Relaxed structures from a DFT study of a neutral Ga atom on Si's site in Cl-covered Si(110)

They can include metastable forms and reference structures, such as a clean host or a free molecule. Learned potentials proposed many of the starting structures, and made any amorphous part.

A slab (Cl12GaH12Si107, net moment 1 μB), relaxed in r2SCAN+rVV10 with the first 24 atoms held:
132
Lattice="11.5311 0 0 0 10.8716 0 0 0 30" pbc="T T F"
H 0 0.499 6
H 3.844 0.499 6
H 7.687 0.499 6
H 1.922 3.578 6
H 5.766 3.578 6
H 9.609 3.578 6
H 0 5.934 6
H 3.844 5.934 6
H 7.687 5.934 6
H 1.922 9.014 6
H 5.766 9.014 6
H 9.609 9.014 6
Si 0 1.359 7.217
Si 3.844 1.359 7.217
Si 7.687 1.359 7.217
Si 1.922 2.718 7.217
Si 5.766 2.718 7.217
Si 9.609 2.718 7.217
Si 0 6.795 7.217
Si 3.844 6.795 7.217
Si 7.687 6.795 7.217
Si 1.922 8.154 7.217
Si 5.766 8.154 7.217
Si 9.609 8.154 7.217
Si 3.843 -0.001 9.129
Si 7.688 -0.001 9.129
Si 1.922 4.077 9.132
Si 5.765 4.077 9.132
Si 9.609 4.077 9.132
Si 0 5.435 9.129
Si 3.844 5.434 9.127
Si 7.687 5.434 9.127
Si 1.922 9.513 9.132
Si 5.766 9.514 9.131
Si 9.609 9.513 9.132
Si 0 10.87 9.128
Si 0 1.359 11.045
Si 3.843 1.359 11.048
Si 7.688 1.359 11.047
Si 0 6.795 11.046
Si 3.844 6.795 11.043
Si 7.687 6.795 11.043
Si 1.922 2.717 11.054
Si 5.765 2.717 11.053
Si 9.609 2.717 11.054
Si 1.922 8.154 11.054
Si 5.765 8.154 11.052
Si 9.609 8.154 11.053
Si 0 0 12.964
Si 3.843 0 12.968
Si 7.688 0 12.968
Si 1.922 4.077 12.978
Si 5.765 4.075 12.976
Si 9.609 4.077 12.978
Si 0 5.436 12.965
Si 3.844 5.435 12.96
Si 7.687 5.435 12.96
Si 1.922 9.512 12.979
Si 5.765 9.512 12.977
Si 9.609 9.512 12.979
Si 0 1.362 14.879
Si 3.844 1.359 14.888
Si 7.687 1.359 14.887
Si 1.923 2.719 14.905
Si 5.765 2.719 14.905
Si 9.608 2.719 14.905
Si 0 6.794 14.883
Si 3.843 6.794 14.875
Si 7.688 6.794 14.875
Si 1.922 8.154 14.906
Si 5.765 8.153 14.902
Si 9.609 8.154 14.905
Si 0 0.003 16.792
Si 3.844 0.001 16.807
Si 7.687 0.001 16.805
Si 1.922 4.073 16.837
Si 5.765 4.071 16.836
Si 9.609 4.073 16.837
Si 0 5.432 16.796
Si 3.844 5.432 16.786
Si 7.687 5.432 16.786
Si 1.919 9.516 16.834
Si 5.765 9.513 16.829
Si 9.612 9.516 16.833
Si 0 1.359 18.704
Si 3.851 1.364 18.719
Si 7.68 1.364 18.717
Si 0 6.792 18.706
Si 3.836 6.81 18.68
Si 7.695 6.811 18.68
Si 1.925 2.706 18.768
Si 5.765 2.729 18.781
Si 9.606 2.706 18.769
Si 5.765 8.149 18.756
Si 1.916 8.154 18.765
Si 9.615 8.155 18.765
Si 3.85 5.425 20.548
Si 7.683 5.427 20.548
Si 0.001 5.394 20.581
Si -0.001 10.843 20.586
Si 3.846 10.852 20.606
Si 7.682 10.852 20.603
Si 1.937 4.078 20.694
Si 5.768 4.104 20.698
Si 9.595 4.08 20.694
Si 1.924 9.51 20.708
Si 5.764 9.512 20.688
Si 9.606 9.511 20.707
Si -0.001 1.35 22.445
Si 0 6.775 22.436
Si 3.85 6.78 22.421
Si 7.682 6.781 22.422
Si 3.857 1.314 22.5
Si 7.676 1.315 22.496
Si 1.941 2.654 22.581
Si 9.59 2.657 22.581
Si 1.923 8.062 22.576
Si 5.765 8.076 22.555
Si 9.608 8.063 22.576
Ga 5.761 2.798 22.713
Cl 3.901 5.627 24.11
Cl 7.633 5.63 24.112
Cl -0.001 0.248 24.165
Cl 3.767 0.214 24.214
Cl 7.759 0.212 24.208
Cl 11.529 5.681 24.165
Cl 5.764 8.613 24.541
Cl 1.913 3.175 24.566
Cl 9.617 3.174 24.567
Cl 1.904 8.561 24.574
Cl 9.626 8.563 24.573
Cl 5.774 3.104 24.866

A slab (Cl12GaH12Si107, net moment 0.9 μB), relaxed in r2SCAN+rVV10 with the first 24 atoms held:
132
Lattice="11.5311 0 0 0 10.8716 0 0 0 30" pbc="T T F"
H 0 0.499 6
H 3.844 0.499 6
H 7.687 0.499 6
H 1.922 3.578 6
H 5.766 3.578 6
H 9.609 3.578 6
H 0 5.934 6
H 3.844 5.934 6
H 7.687 5.934 6
H 1.922 9.014 6
H 5.766 9.014 6
H 9.609 9.014 6
Si 0 1.359 7.217
Si 3.844 1.359 7.217
Si 7.687 1.359 7.217
Si 1.922 2.718 7.217
Si 5.766 2.718 7.217
Si 9.609 2.718 7.217
Si 0 6.795 7.217
Si 3.844 6.795 7.217
Si 7.687 6.795 7.217
Si 1.922 8.154 7.217
Si 5.766 8.154 7.217
Si 9.609 8.154 7.217
Si 1.922 4.077 9.133
Si 5.766 4.077 9.13
Si 9.609 4.077 9.133
Si 0 5.435 9.129
Si 3.844 5.435 9.128
Si 7.687 5.435 9.128
Si 1.922 9.513 9.132
Si 5.766 9.513 9.132
Si 9.609 9.513 9.132
Si 0 10.87 9.128
Si 3.843 10.87 9.128
Si 7.688 10.87 9.128
Si 0 1.358 11.046
Si 3.844 1.358 11.046
Si 7.687 1.358 11.046
Si 5.766 2.718 11.05
Si 0 6.794 11.047
Si 3.844 6.795 11.046
Si 7.688 6.795 11.046
Si 1.922 2.717 11.054
Si 9.609 2.717 11.054
Si 1.922 8.154 11.054
Si 5.766 8.155 11.054
Si 9.609 8.154 11.054
Si 0 0 12.966
Si 3.843 0.001 12.967
Si 7.688 0.001 12.967
Si 1.924 4.075 12.979
Si 5.766 4.074 12.973
Si 9.608 4.075 12.979
Si 0 5.433 12.964
Si 3.845 5.437 12.964
Si 7.686 5.437 12.964
Si 1.922 9.511 12.98
Si 5.766 9.511 12.981
Si 9.609 9.511 12.98
Si 0 1.364 14.88
Si 3.845 1.358 14.886
Si 7.686 1.358 14.886
Si 1.924 2.722 14.909
Si 5.766 2.724 14.902
Si 9.607 2.722 14.909
Si 0 6.789 14.884
Si 3.844 6.79 14.886
Si 7.687 6.79 14.886
Si 1.92 8.151 14.906
Si 5.766 8.152 14.907
Si 9.611 8.151 14.906
Si 0 0.009 16.795
Si 1.924 4.075 16.842
Si 5.766 4.058 16.844
Si 9.607 4.075 16.842
Si 0 5.436 16.803
Si 3.849 5.433 16.803
Si 7.682 5.433 16.803
Si 1.914 9.512 16.833
Si 5.766 9.509 16.838
Si 9.617 9.512 16.833
Si 3.839 10.865 16.798
Si 7.692 10.865 16.798
Si 0 1.364 18.708
Si 3.853 1.357 18.702
Si 7.678 1.357 18.702
Si 0 6.802 18.712
Si 3.835 6.803 18.707
Si 7.696 6.803 18.707
Si 1.93 2.713 18.776
Si 5.765 2.716 18.781
Si 9.601 2.713 18.776
Si 5.766 8.15 18.769
Si 1.92 8.166 18.773
Si 9.611 8.166 18.773
Si 0 5.405 20.584
Si 3.829 5.433 20.579
Si 7.702 5.433 20.579
Si 0 10.853 20.592
Si 3.851 10.868 20.602
Si 7.68 10.868 20.602
Si 1.93 4.09 20.7
Si 9.602 4.09 20.7
Si 1.929 9.524 20.717
Si 5.766 9.523 20.695
Si 9.603 9.524 20.717
Ga 5.766 4.061 20.773
Si 0 1.371 22.445
Si 0 6.783 22.441
Si 3.84 6.792 22.439
Si 7.692 6.793 22.439
Si 3.862 1.346 22.494
Si 7.669 1.346 22.494
Si 1.937 2.651 22.573
Si 9.594 2.651 22.574
Si 1.918 8.087 22.6
Si 5.766 8.088 22.563
Si 9.614 8.087 22.6
Si 5.765 2.662 22.697
Cl 3.746 0.219 24.198
Cl 7.785 0.219 24.198
Cl 0 0.264 24.166
Cl 0 5.683 24.164
Cl 3.889 5.671 24.151
Cl 7.643 5.671 24.151
Cl 5.765 8.636 24.545
Cl 1.919 3.187 24.561
Cl 9.612 3.186 24.562
Cl 1.875 8.575 24.599
Cl 9.656 8.576 24.599
Cl 5.766 3.078 24.721

A slab (Cl12GaH12Si107, net moment 0.7 μB), relaxed in r2SCAN+rVV10 with the first 24 atoms held:
132
Lattice="11.5311 0 0 0 10.8716 0 0 0 30" pbc="T T F"
H 0 0.499 6
H 3.844 0.499 6
H 7.687 0.499 6
H 1.922 3.578 6
H 5.766 3.578 6
H 9.609 3.578 6
H 0 5.934 6
H 3.844 5.934 6
H 7.687 5.934 6
H 1.922 9.014 6
H 5.766 9.014 6
H 9.609 9.014 6
Si 0 1.359 7.217
Si 3.844 1.359 7.217
Si 7.687 1.359 7.217
Si 1.922 2.718 7.217
Si 5.766 2.718 7.217
Si 9.609 2.718 7.217
Si 0 6.795 7.217
Si 3.844 6.795 7.217
Si 7.687 6.795 7.217
Si 1.922 8.154 7.217
Si 5.766 8.154 7.217
Si 9.609 8.154 7.217
Si 0 -0.001 9.129
Si 1.922 4.078 9.132
Si 5.766 4.078 9.128
Si 9.609 4.077 9.132
Si 0 5.435 9.129
Si 3.844 5.436 9.129
Si 7.687 5.436 9.129
Si 1.922 9.513 9.132
Si 5.765 9.512 9.133
Si 9.61 9.513 9.132
Si 3.843 10.87 9.129
Si 7.687 10.87 9.129
Si 0.001 1.362 11.046
Si 3.845 1.358 11.047
Si 7.686 1.357 11.047
Si 5.765 2.719 11.045
Si 0 6.794 11.048
Si 3.843 6.795 11.048
Si 7.688 6.795 11.048
Si 1.923 2.719 11.053
Si 9.607 2.718 11.053
Si 1.921 8.155 11.055
Si 5.765 8.155 11.056
Si 9.609 8.155 11.054
Si 0 0.007 12.967
Si 3.844 0.004 12.972
Si 7.686 0.004 12.971
Si 1.924 4.073 12.98
Si 5.766 4.071 12.968
Si 9.607 4.073 12.98
Si 3.844 5.436 12.967
Si 7.685 5.437 12.967
Si 11.53 5.43 12.964
Si 1.921 9.515 12.978
Si 5.766 9.513 12.982
Si 9.612 9.516 12.977
Si 0 1.358 14.89
Si 3.849 1.359 14.894
Si 7.683 1.36 14.892
Si 1.923 2.719 14.911
Si 5.764 2.737 14.905
Si 9.606 2.719 14.911
Si 0 6.783 14.884
Si 3.839 6.798 14.884
Si 7.695 6.801 14.883
Si 1.912 8.153 14.901
Si 5.764 8.157 14.911
Si 9.616 8.156 14.901
Si 11.529 -0.001 16.808
Si 1.93 4.073 16.844
Si 5.77 4.081 16.829
Si 9.604 4.074 16.843
Si -0.001 5.431 16.806
Si 3.85 5.439 16.794
Si 7.681 5.442 16.792
Si 1.918 9.499 16.834
Si 5.764 9.514 16.841
Si 9.612 9.501 16.835
Si 3.83 10.868 16.808
Si 7.693 10.869 16.808
Si 3.829 1.345 18.711
Si 7.706 1.347 18.71
Si 0.001 1.367 18.716
Si 0 6.795 18.717
Si 3.85 6.789 18.714
Si 7.682 6.79 18.715
Si 1.923 2.703 18.773
Ga 5.759 2.729 18.804
Si 9.604 2.705 18.773
Si 1.923 8.149 18.779
Si 5.764 8.154 18.774
Si 9.603 8.15 18.779
Si 3.85 5.423 20.611
Si 7.679 5.426 20.614
Si 11.53 5.408 20.597
Si 3.83 10.854 20.594
Si 7.693 10.855 20.593
Si 11.529 10.851 20.599
Si 1.931 4.086 20.695
Si 9.6 4.087 20.697
Si 1.918 9.513 20.717
Si 5.763 9.533 20.697
Si 9.611 9.515 20.716
Si 5.769 4.097 20.763
Si 0 1.368 22.456
Si 3.853 1.37 22.454
Si 7.676 1.369 22.455
Si -0.001 6.782 22.466
Si 3.841 6.81 22.464
Si 7.691 6.813 22.466
Si 1.926 2.657 22.571
Si 5.764 2.687 22.628
Si 9.603 2.655 22.571
Si 1.911 8.088 22.597
Si 5.764 8.106 22.577
Si 9.618 8.092 22.597
Cl 0 0.306 24.204
Cl 3.82 0.283 24.189
Cl 7.706 0.281 24.188
Cl 3.867 5.725 24.198
Cl 7.662 5.727 24.2
Cl 11.525 5.719 24.211
Cl 1.93 3.209 24.553
Cl 5.767 3.156 24.635
Cl 9.6 3.206 24.554
Cl 1.898 8.634 24.58
Cl 5.765 8.65 24.562
Cl 9.638 8.637 24.58

A slab (Cl12GaH12Si107), relaxed in r2SCAN+rVV10 with the first 24 atoms held:
132
Lattice="11.5311 0 0 0 10.8716 0 0 0 30" pbc="T T F"
H 0 0.499 6
H 3.844 0.499 6
H 7.687 0.499 6
H 1.922 3.578 6
H 5.766 3.578 6
H 9.609 3.578 6
H 0 5.934 6
H 3.844 5.934 6
H 7.687 5.934 6
H 1.922 9.014 6
H 5.766 9.014 6
H 9.609 9.014 6
Si 0 1.359 7.217
Si 3.844 1.359 7.217
Si 7.687 1.359 7.217
Si 1.922 2.718 7.217
Si 5.766 2.718 7.217
Si 9.609 2.718 7.217
Si 0 6.795 7.217
Si 3.844 6.795 7.217
Si 7.687 6.795 7.217
Si 1.922 8.154 7.217
Si 5.766 8.154 7.217
Si 9.609 8.154 7.217
Si 0 0 9.13
Si 3.843 -0.001 9.13
Si 7.688 -0.001 9.13
Si 1.924 4.078 9.132
Si 5.766 4.078 9.125
Si 9.608 4.077 9.132
Si -0.001 5.432 9.128
Si 3.844 5.436 9.129
Si 7.687 5.436 9.13
Si 1.922 9.512 9.132
Si 5.766 9.512 9.134
Si 9.61 9.512 9.133
Si 0.003 1.366 11.044
Si 3.846 1.358 11.049
Si 7.687 1.359 11.048
Si 5.764 2.723 11.042
Si 0 6.788 11.047
Si 1.924 2.722 11.055
Si 9.607 2.721 11.056
Si 3.845 6.792 11.051
Si 7.688 6.791 11.053
Si 1.917 8.149 11.052
Si 5.765 8.153 11.057
Si 9.61 8.151 11.053
Si -0.001 0.013 12.965
Si 1.926 4.077 12.984
Si 5.769 4.06 12.973
Si 9.609 4.077 12.984
Si 3.847 5.436 12.973
Si 7.681 5.437 12.976
Si 11.53 5.437 12.972
Si 1.916 9.51 12.972
Si 5.767 9.51 12.983
Si 9.621 9.516 12.973
Si 3.834 10.864 12.965
Si 7.69 10.869 12.967
Si 0.002 1.365 14.89
Si 3.851 1.351 14.876
Si 7.682 1.356 14.88
Si 1.925 2.721 14.913
Si 5.754 2.714 14.892
Si 9.598 2.724 14.915
Si 0.005 6.796 14.893
Si 3.842 6.795 14.893
Si 7.706 6.801 14.894
Si 1.917 8.166 14.905
Si 5.767 8.152 14.911
Si 9.612 8.171 14.902
Si 3.846 0.012 16.81
Si 7.679 0.013 16.809
Si 11.528 0.006 16.807
Si 1.928 4.086 16.841
Si 9.61 4.091 16.841
Si 11.528 5.433 16.808
Si 3.82 5.451 16.804
Si 7.698 5.457 16.805
Si 1.93 9.515 16.844
Si 5.768 9.511 16.839
Si 9.61 9.516 16.844
Ga 5.782 4.065 16.855
Si 0.002 1.369 18.717
Si 3.852 1.356 18.738
Si 7.681 1.361 18.732
Si 0.005 6.801 18.717
Si 3.843 6.799 18.709
Si 7.706 6.804 18.71
Si 1.925 2.717 18.771
Si 5.755 2.71 18.82
Si 9.598 2.719 18.769
Si 5.767 8.148 18.769
Si 1.919 8.161 18.784
Si 9.612 8.166 18.788
Si 3.848 5.414 20.594
Si 7.682 5.416 20.593
Si 11.53 5.415 20.6
Si 3.833 10.845 20.614
Si 7.692 10.849 20.609
Si 0 10.862 20.606
Si 1.926 4.087 20.698
Si 5.769 4.075 20.735
Si 9.608 4.087 20.698
Si 1.916 9.519 20.718
Si 5.767 9.524 20.693
Si 9.621 9.526 20.717
Si 0.003 1.372 22.465
Si 3.849 1.364 22.473
Si 7.685 1.364 22.47
Si -0.001 6.789 22.468
Si 3.846 6.796 22.454
Si 7.687 6.797 22.454
Si 1.926 2.661 22.577
Si 5.766 2.667 22.619
Si 9.606 2.659 22.575
Si 1.917 8.082 22.586
Si 5.765 8.093 22.564
Si 9.611 8.086 22.584
Cl 0.001 0.302 24.208
Cl 3.821 0.307 24.224
Cl 7.707 0.303 24.219
Cl 3.867 5.731 24.201
Cl 7.666 5.732 24.2
Cl 11.525 5.736 24.22
Cl 5.767 8.661 24.54
Cl 1.927 3.224 24.555
Cl 5.77 3.182 24.612
Cl 9.608 3.219 24.554
Cl 1.923 8.637 24.566
Cl 9.615 8.639 24.564

A slab (Cl12GaH12Si107), relaxed in r2SCAN+rVV10 with the first 24 atoms held:
132
Lattice="11.5311 0 0 0 10.8716 0 0 0 30" pbc="T T F"
H 0 0.499 6
H 3.844 0.499 6
H 7.687 0.499 6
H 1.922 3.578 6
H 5.766 3.578 6
H 9.609 3.578 6
H 0 5.934 6
H 3.844 5.934 6
H 7.687 5.934 6
H 1.922 9.014 6
H 5.766 9.014 6
H 9.609 9.014 6
Si 0 1.359 7.217
Si 3.844 1.359 7.217
Si 7.687 1.359 7.217
Si 1.922 2.718 7.217
Si 5.766 2.718 7.217
Si 9.609 2.718 7.217
Si 0 6.795 7.217
Si 3.844 6.795 7.217
Si 7.687 6.795 7.217
Si 1.922 8.154 7.217
Si 5.766 8.154 7.217
Si 9.609 8.154 7.217
Si 11.53 0.009 9.133
Si 1.925 4.079 9.133
Si 5.768 4.065 9.127
Si 9.608 4.079 9.132
Si 3.847 5.436 9.134
Si 7.682 5.438 9.136
Si 11.53 5.437 9.133
Si 1.917 9.513 9.127
Si 5.767 9.512 9.133
Si 9.619 9.517 9.126
Si 3.834 10.865 9.128
Si 7.691 10.868 9.13
Si 3.851 1.353 11.039
Si 7.68 1.358 11.042
Si 5.754 2.716 11.037
Si 9.612 8.169 11.047
Si 0.001 1.369 11.054
Si 1.925 2.723 11.056
Si 9.596 2.726 11.058
Si 0.004 6.796 11.057
Si 3.842 6.796 11.058
Si 7.706 6.801 11.058
Si 1.917 8.164 11.05
Si 5.767 8.153 11.054
Si 3.845 0.014 12.978
Si 7.679 0.015 12.978
Si 11.527 0.011 12.978
Si 1.929 4.088 12.978
Ga 5.782 4.068 12.985
Si 9.608 4.093 12.977
Si 11.527 5.435 12.979
Si 3.82 5.456 12.979
Si 7.697 5.462 12.978
Si 1.93 9.517 12.979
Si 5.768 9.513 12.976
Si 9.611 9.519 12.979
Si 0.001 1.367 14.903
Si 3.851 1.352 14.919
Si 7.681 1.358 14.914
Si 1.924 2.723 14.9
Si 5.751 2.716 14.936
Si 9.596 2.726 14.897
Si 0.005 6.797 14.901
Si 3.843 6.797 14.898
Si 7.707 6.803 14.897
Si 1.916 8.167 14.91
Si 5.766 8.155 14.899
Si 9.611 8.173 14.914
Si 7.688 0 16.831
Si 11.529 0.015 16.831
Si 1.926 4.079 16.824
Si 5.768 4.062 16.849
Si 9.608 4.079 16.824
Si 3.846 5.438 16.823
Si 7.68 5.439 16.819
Si 11.528 5.439 16.825
Si 1.916 9.511 16.84
Si 5.767 9.512 16.822
Si 9.62 9.519 16.839
Si 3.832 10.866 16.834
Si 1.923 2.72 18.749
Si 9.605 2.719 18.747
Si 3.845 6.798 18.745
Si 7.687 6.797 18.742
Si 5.764 8.152 18.744
Si 0.003 1.371 18.752
Si 3.846 1.364 18.751
Si 7.687 1.365 18.751
Si 5.763 2.722 18.778
Si -0.001 6.794 18.751
Si 1.916 8.147 18.756
Si 9.608 8.15 18.754
Si 7.685 5.424 20.65
Si 5.766 9.531 20.647
Si 1.924 4.094 20.654
Si 5.765 4.093 20.682
Si 9.607 4.092 20.653
Si 3.843 5.424 20.652
Si 11.529 5.419 20.654
Si 1.921 9.528 20.658
Si 9.609 9.529 20.658
Si 3.841 10.859 20.655
Si 7.686 10.86 20.655
Si 11.53 10.859 20.651
Si -0.001 1.392 22.514
Si 3.844 1.39 22.521
Si 7.686 1.391 22.522
Si 1.922 2.687 22.516
Si 5.764 2.69 22.545
Si 9.607 2.686 22.516
Si -0.001 6.825 22.516
Si 3.843 6.831 22.512
Si 7.687 6.83 22.51
Si 1.919 8.123 22.522
Si 5.765 8.126 22.51
Si 9.609 8.123 22.521
Cl 3.828 0.583 24.402
Cl 7.699 0.584 24.403
Cl 11.53 0.586 24.395
Cl 1.921 3.482 24.403
Cl 5.764 3.455 24.445
Cl 9.611 3.482 24.403
Cl 3.856 6.018 24.391
Cl 7.673 6.016 24.388
Cl 11.529 6.023 24.4
Cl 1.918 8.907 24.413
Cl 5.767 8.922 24.396
Cl 9.611 8.907 24.412

A slab (Cl11GaH12Si107), relaxed in r2SCAN+rVV10 with the first 24 atoms held:
131
Lattice="11.5311 0 0 0 10.8716 0 0 0 30" pbc="T T F"
H 0 0.499 6
H 3.844 0.499 6
H 7.687 0.499 6
H 1.922 3.578 6
H 5.766 3.578 6
H 9.609 3.578 6
H 0 5.934 6
H 3.844 5.934 6
H 7.687 5.934 6
H 1.922 9.014 6
H 5.766 9.014 6
H 9.609 9.014 6
Si 0 1.359 7.217
Si 3.844 1.359 7.217
Si 7.687 1.359 7.217
Si 1.922 2.718 7.217
Si 5.766 2.718 7.217
Si 9.609 2.718 7.217
Si 0 6.795 7.217
Si 3.844 6.795 7.217
Si 7.687 6.795 7.217
Si 1.922 8.154 7.217
Si 5.766 8.154 7.217
Si 9.609 8.154 7.217
Si 0 -0.001 9.128
Si 3.842 -0.001 9.132
Si 7.689 -0.001 9.132
Si 1.922 4.077 9.132
Si 5.766 4.077 9.126
Si 9.609 4.077 9.132
Si 0 5.435 9.133
Si 3.844 5.434 9.127
Si 7.687 5.434 9.127
Si 1.921 9.513 9.131
Si 5.766 9.515 9.131
Si 9.61 9.513 9.131
Si 0 1.359 11.046
Si 5.766 2.712 11.039
Si 3.844 6.798 11.04
Si 7.687 6.798 11.04
Si 3.842 1.356 11.055
Si 7.689 1.356 11.055
Si 1.922 2.717 11.054
Si 9.609 2.717 11.054
Si 0 6.793 11.055
Si 1.92 8.154 11.052
Si 5.766 8.157 11.052
Si 9.61 8.154 11.052
Si 0 0.001 12.965
Si 1.923 4.078 12.976
Si 5.766 4.075 12.95
Si 9.608 4.078 12.976
Si 0 5.435 12.98
Si 3.845 5.436 12.953
Si 7.686 5.436 12.953
Si 1.919 9.51 12.977
Si 5.765 9.514 12.98
Si 9.612 9.51 12.977
Si 3.841 10.87 12.982
Si 7.69 10.87 12.982
Si 0 1.369 14.877
Si 3.84 1.358 14.906
Si 7.691 1.358 14.906
Si 1.922 2.724 14.904
Si 5.765 2.711 14.864
Si 9.608 2.724 14.904
Si 0 6.788 14.909
Si 3.843 6.793 14.87
Si 7.688 6.793 14.87
Si 1.92 8.15 14.9
Si 9.611 8.15 14.9
Si 5.765 8.154 14.903
Si 0 0.006 16.784
Si 3.837 0 16.837
Si 7.694 0 16.837
Si 1.92 4.07 16.841
Si 5.766 4.069 16.771
Si 9.611 4.07 16.841
Si 0 5.436 16.843
Si 3.843 5.431 16.78
Si 7.687 5.432 16.779
Si 1.913 9.518 16.819
Si 5.765 9.521 16.828
Si 9.618 9.518 16.819
Si 0 1.327 18.719
Si 5.765 2.69 18.67
Si 3.831 6.832 18.659
Si 7.7 6.832 18.659
Si 1.916 8.169 18.75
Si 9.615 8.169 18.75
Si 3.839 1.348 18.773
Si 7.692 1.348 18.773
Si 1.911 2.694 18.767
Si 9.62 2.694 18.766
Si 0 6.802 18.769
Si 5.765 8.172 18.756
Si 5.765 4.163 20.471
Si 3.819 5.415 20.495
Si 7.711 5.415 20.495
Si 0 10.796 20.606
Si 3.846 0.016 20.731
Si 7.685 0.016 20.73
Si 1.915 4.066 20.685
Si 9.616 4.066 20.685
Si 0 5.419 20.684
Si 1.953 9.496 20.705
Si 5.765 9.54 20.696
Si 9.578 9.496 20.705
Ga 5.766 2.657 22.233
Si 0 1.326 22.443
Si 3.88 6.71 22.4
Si 7.651 6.71 22.4
Si 5.765 8.054 22.506
Si 3.828 1.431 22.64
Si 7.704 1.431 22.64
Si 1.881 2.655 22.58
Si 9.65 2.655 22.58
Si 0 6.823 22.568
Si 1.978 8.042 22.57
Si 9.553 8.042 22.571
Cl 4.046 5.476 24.049
Cl 7.485 5.476 24.048
Cl -0.001 0.242 24.186
Cl 0 6.011 24.449
Cl 5.766 8.745 24.439
Cl 3.918 0.6 24.514
Cl 7.613 0.6 24.514
Cl 1.741 3.336 24.516
Cl 9.789 3.336 24.516
Cl 2.161 8.742 24.493
Cl 9.37 8.742 24.494
